Relaxed structures from a DFT study of the Al vacancy on Al-terminated L12 Al3Lu(110)

They can include metastable forms and reference structures, such as a clean host or a free molecule. Learned potentials proposed many of the starting structures, and made any amorphous part.

A slab (Al65Lu18), relaxed in r2SCAN with the first 36 atoms held:
83
Lattice="12.4798 0 0 0 11.766 0 0 0 24" pbc="T T F"
Al 2.08 1.471 6.5
Al 6.24 1.471 6.5
Al 10.4 1.471 6.5
Al 2.08 4.412 6.5
Al 6.24 4.412 6.5
Al 10.4 4.412 6.5
Al 2.08 7.354 6.5
Al 6.24 7.354 6.5
Al 10.4 7.354 6.5
Al 2.08 10.295 6.5
Al 6.24 10.295 6.5
Al 10.4 10.295 6.5
Lu 0 0 7.971
Lu 4.16 0 7.971
Lu 8.32 0 7.971
Al 0 2.942 7.971
Al 4.16 2.942 7.971
Al 8.32 2.942 7.971
Lu 0 5.883 7.971
Lu 4.16 5.883 7.971
Lu 8.32 5.883 7.971
Al 0 8.825 7.971
Al 4.16 8.825 7.971
Al 8.32 8.825 7.971
Al 2.08 1.471 9.441
Al 6.24 1.471 9.441
Al 10.4 1.471 9.441
Al 2.08 4.412 9.441
Al 6.24 4.412 9.441
Al 10.4 4.412 9.441
Al 2.08 7.354 9.441
Al 6.24 7.354 9.441
Al 10.4 7.354 9.441
Al 2.08 10.295 9.441
Al 6.24 10.295 9.441
Al 10.4 10.295 9.441
Al 8.32 0.001 10.924
Al 8.32 5.88 10.949
Al 0 11.765 10.918
Al 4.16 11.765 10.918
Lu 0.004 2.942 10.971
Lu 4.156 2.942 10.971
Lu 8.32 2.941 10.972
Al 0.009 5.878 10.962
Al 4.151 5.878 10.962
Lu 0.002 8.819 10.964
Lu 4.158 8.819 10.964
Lu 8.32 8.822 10.982
Al 2.08 1.431 12.358
Al 2.08 10.282 12.412
Al 6.235 10.269 12.435
Al 10.405 10.269 12.435
Al 6.237 1.527 12.466
Al 10.402 1.527 12.466
Al 2.08 4.346 12.505
Al 6.225 4.407 12.453
Al 10.414 4.407 12.453
Al 2.08 7.382 12.477
Al 6.222 7.362 12.459
Al 10.418 7.362 12.459
Lu 4.167 0.002 13.831
Lu 12.473 0.002 13.831
Lu 8.32 11.755 13.841
Lu 0.067 5.883 13.95
Lu 4.093 5.883 13.95
Lu 8.32 5.877 13.89
Al 0.018 2.924 14.141
Al 4.142 2.924 14.141
Al 0.017 8.844 14.131
Al 4.143 8.844 14.131
Al 8.32 2.937 14.153
Al 8.32 8.819 14.179
Al 2.08 1.481 15.148
Al 2.08 10.255 15.234
Al 6.258 1.534 15.255
Al 10.382 1.534 15.255
Al 6.193 4.296 15.261
Al 10.447 4.296 15.261
Al 6.207 7.442 15.271
Al 10.432 7.442 15.271
Al 6.231 10.224 15.251
Al 10.408 10.224 15.25
Al 2.08 7.541 15.363

A slab (Al65Lu18), relaxed in r2SCAN with the first 36 atoms held:
83
Lattice="12.4798 0 0 0 11.766 0 0 0 24" pbc="T T F"
Al 2.08 1.471 6.5
Al 6.24 1.471 6.5
Al 10.4 1.471 6.5
Al 2.08 4.412 6.5
Al 6.24 4.412 6.5
Al 10.4 4.412 6.5
Al 2.08 7.354 6.5
Al 6.24 7.354 6.5
Al 10.4 7.354 6.5
Al 2.08 10.295 6.5
Al 6.24 10.295 6.5
Al 10.4 10.295 6.5
Lu 0 0 7.971
Lu 4.16 0 7.971
Lu 8.32 0 7.971
Al 0 2.942 7.971
Al 4.16 2.942 7.971
Al 8.32 2.942 7.971
Lu 0 5.883 7.971
Lu 4.16 5.883 7.971
Lu 8.32 5.883 7.971
Al 0 8.825 7.971
Al 4.16 8.825 7.971
Al 8.32 8.825 7.971
Al 2.08 1.471 9.441
Al 6.24 1.471 9.441
Al 10.4 1.471 9.441
Al 2.08 4.412 9.441
Al 6.24 4.412 9.441
Al 10.4 4.412 9.441
Al 2.08 7.354 9.441
Al 6.24 7.354 9.441
Al 10.4 7.354 9.441
Al 2.08 10.295 9.441
Al 6.24 10.295 9.441
Al 10.4 10.295 9.441
Al 8.32 0 10.926
Al 4.219 5.9 10.944
Al 8.32 5.883 10.927
Al 12.42 5.9 10.945
Lu -0.001 8.825 10.943
Lu 4.161 8.825 10.943
Al 4.219 11.75 10.944
Al 12.421 11.75 10.944
Lu 0.012 2.942 11.028
Lu 4.148 2.942 11.028
Lu 8.32 2.942 10.98
Lu 8.32 8.825 11.026
Al 2.08 1.177 12.105
Al 2.08 4.708 12.104
Al 6.248 1.498 12.509
Al 10.392 1.498 12.509
Al 6.248 4.385 12.509
Al 10.392 4.385 12.51
Al 2.08 7.422 12.476
Al 6.18 7.36 12.467
Al 10.46 7.36 12.467
Al 2.08 10.227 12.476
Al 6.18 10.289 12.466
Al 10.46 10.289 12.466
Lu 8.32 5.935 13.837
Lu 8.319 11.714 13.835
Lu 0.136 0.089 13.951
Lu 4.025 0.089 13.952
Lu 0.137 5.795 13.953
Lu 4.024 5.795 13.952
Al 2.081 2.943 14.054
Al 8.32 2.942 14.142
Al 0.033 8.825 14.107
Al 4.128 8.825 14.107
Al 8.32 8.825 14.247
Al 4.587 2.941 14.341
Al 12.054 2.941 14.341
Al 6.187 7.41 15.256
Al 10.453 7.41 15.256
Al 6.187 10.24 15.256
Al 10.452 10.24 15.256
Al 6.361 1.409 15.367
Al 10.279 1.409 15.366
Al 6.359 4.474 15.368
Al 10.281 4.474 15.368
Al 2.08 7.51 15.368
Al 2.08 10.144 15.365

A slab (Al65Lu18), relaxed in r2SCAN with the first 36 atoms held:
83
Lattice="12.4798 0 0 0 11.766 0 0 0 24" pbc="T T F"
Al 2.08 1.471 6.5
Al 6.24 1.471 6.5
Al 10.4 1.471 6.5
Al 2.08 4.412 6.5
Al 6.24 4.412 6.5
Al 10.4 4.412 6.5
Al 2.08 7.354 6.5
Al 6.24 7.354 6.5
Al 10.4 7.354 6.5
Al 2.08 10.295 6.5
Al 6.24 10.295 6.5
Al 10.4 10.295 6.5
Lu 0 0 7.971
Lu 4.16 0 7.971
Lu 8.32 0 7.971
Al 0 2.942 7.971
Al 4.16 2.942 7.971
Al 8.32 2.942 7.971
Lu 0 5.883 7.971
Lu 4.16 5.883 7.971
Lu 8.32 5.883 7.971
Al 0 8.825 7.971
Al 4.16 8.825 7.971
Al 8.32 8.825 7.971
Al 2.08 1.471 9.441
Al 6.24 1.471 9.441
Al 10.4 1.471 9.441
Al 2.08 4.412 9.441
Al 6.24 4.412 9.441
Al 10.4 4.412 9.441
Al 2.08 7.354 9.441
Al 6.24 7.354 9.441
Al 10.4 7.354 9.441
Al 2.08 10.295 9.441
Al 6.24 10.295 9.441
Al 10.4 10.295 9.441
Lu 4.18 2.937 10.95
Al 0 5.895 10.935
Lu 0 8.831 10.949
Al 4.159 11.757 10.896
Al 8.321 11.757 10.896
Al 0.001 0.016 10.974
Lu 8.3 2.938 10.95
Al 4.183 5.88 10.977
Al 8.297 5.88 10.977
Lu 4.147 8.813 10.97
Lu 8.333 8.814 10.97
Lu 0 2.935 11.051
Al 2.092 4.506 12.288
Al 10.387 4.506 12.289
Al 6.24 1.521 12.445
Al 6.24 10.167 12.393
Al 2.045 10.322 12.426
Al 10.435 10.323 12.426
Al 2.172 1.479 12.469
Al 10.308 1.478 12.468
Al 6.239 4.396 12.486
Al 6.24 7.283 12.483
Al 2.066 7.412 12.494
Al 10.413 7.411 12.493
Lu 4.278 11.652 13.771
Lu 8.202 11.652 13.77
Lu 0 0.225 13.949
Lu 0 5.894 13.931
Lu 4.005 5.794 13.993
Lu 8.474 5.793 13.993
Al 4.18 2.83 14.109
Al 8.3 2.83 14.108
Al 4.142 8.747 14.142
Al 8.338 8.747 14.141
Al 0 8.947 14.083
Al 1.33 3.343 14.576
Al 11.154 3.341 14.574
Al 6.24 10.072 15.226
Al 2.113 10.243 15.213
Al 10.367 10.242 15.213
Al 6.24 1.475 15.284
Al 6.24 4.25 15.274
Al 6.24 7.288 15.271
Al 2.418 1.2 15.403
Al 10.062 1.201 15.403
Al 1.987 7.541 15.358
Al 10.492 7.541 15.358
